Relaxed crystal structures

CsK2Ag3P2 (R-3m), relaxed in r2SCAN:
{"group": "R-3m", "cell": {"a": 6.017, "c": 21.2}, "sites": [["Cs", "3b", 0, 0, 0.5], ["K", "6c", 0, 0, 0.0929], ["Ag", "9e", 0.5, 0, 0], ["P", "6c", 0, 0, 0.2514]]}

RbAgSiP2 (Cccm), relaxed in r2SCAN:
{"group": "Cccm", "cell": {"a": 6.658, "b": 13.183, "c": 5.931}, "sites": [["Rb", "4f", 0.25, 0.75, 0], ["Ag", "4d", 0, 0.5, 0], ["Si", "4a", 0, 0, 0.25], ["P", "8l", 0.185, 0.0901, 0]]}

RbAgSiP2 (Fmmm), relaxed in r2SCAN:
{"group": "Fmmm", "cell": {"a": 14.442, "b": 13.04, "c": 5.908}, "sites": [["Rb", "8g", 0.3527, 0, 0], ["Ag", "8h", 0, 0.1997, 0], ["Si", "8f", 0.25, 0.25, 0.25], ["P", "16o", 0.1629, 0.1632, 0]]}

Cs2RbAg3P2 (R-3m), relaxed in r2SCAN:
{"group": "R-3m", "cell": {"a": 6.368, "c": 21.386}, "sites": [["Rb", "3b", 0, 0, 0.5], ["Cs", "6c", 0, 0, 0.093], ["Ag", "9e", 0.5, 0, 0], ["P", "6c", 0, 0, 0.2579]]}

Rb3Ag2AuP2 (C2/m), relaxed in r2SCAN:
{"group": "C2/m", "cell": {"a": 10.851, "b": 6.107, "c": 7.923, "beta": 118.7}, "sites": [["Rb", "2d", 0.5, 0, 0.5], ["Rb", "4i", 0.0905, 0, 0.2736], ["Au", "2b", 0, 0.5, 0], ["Ag", "4e", 0.25, 0.25, 0], ["P", "4i", 0.7446, 0, 0.2384]]}

Cs2AgP (Cmcm), relaxed in r2SCAN:
{"group": "Cmcm", "cell": {"a": 11.012, "b": 8.009, "c": 6.361}, "sites": [["Cs", "8g", 0.1701, 0.6446, 0.25], ["Ag", "4a", 0, 0, 0], ["P", "4c", 0, 0.2323, 0.25]]}

Cs3CuAg2P2 (C2/m), relaxed in r2SCAN:
{"group": "C2/m", "cell": {"a": 10.835, "b": 6.44, "c": 7.952, "beta": 117.21}, "sites": [["Cs", "2d", 0.5, 0, 0.5], ["Cs", "4i", 0.0876, 0, 0.2779], ["Cu", "2b", 0, 0.5, 0], ["Ag", "4e", 0.25, 0.25, 0], ["P", "4i", 0.7227, 0, 0.2123]]}

Cs3Ag3P2 (P63/mmc), relaxed in r2SCAN:
{"group": "P6_3/mmc", "cell": {"a": 6.169, "c": 16.148}, "sites": [["Cs", "2d", "1/3", "2/3", 0.75], ["Cs", "4e", 0, 0, 0.1272], ["Ag", "6g", 0.5, 0, 0], ["P", "4f", "1/3", "2/3", 0.105]]}

Cs3Ag3P2 (Cmcm), relaxed in r2SCAN:
{"group": "Cmcm", "cell": {"a": 19.864, "b": 7.926, "c": 6.605}, "sites": [["Cs", "8g", 0.1996, 0.6424, 0.25], ["Cs", "4c", 0, 0.6591, 0.25], ["Ag", "8e", 0.1163, 0, 0], ["Ag", "4c", 0, 0.1795, 0.25], ["P", "8g", 0.1214, 0.2264, 0.25]]}
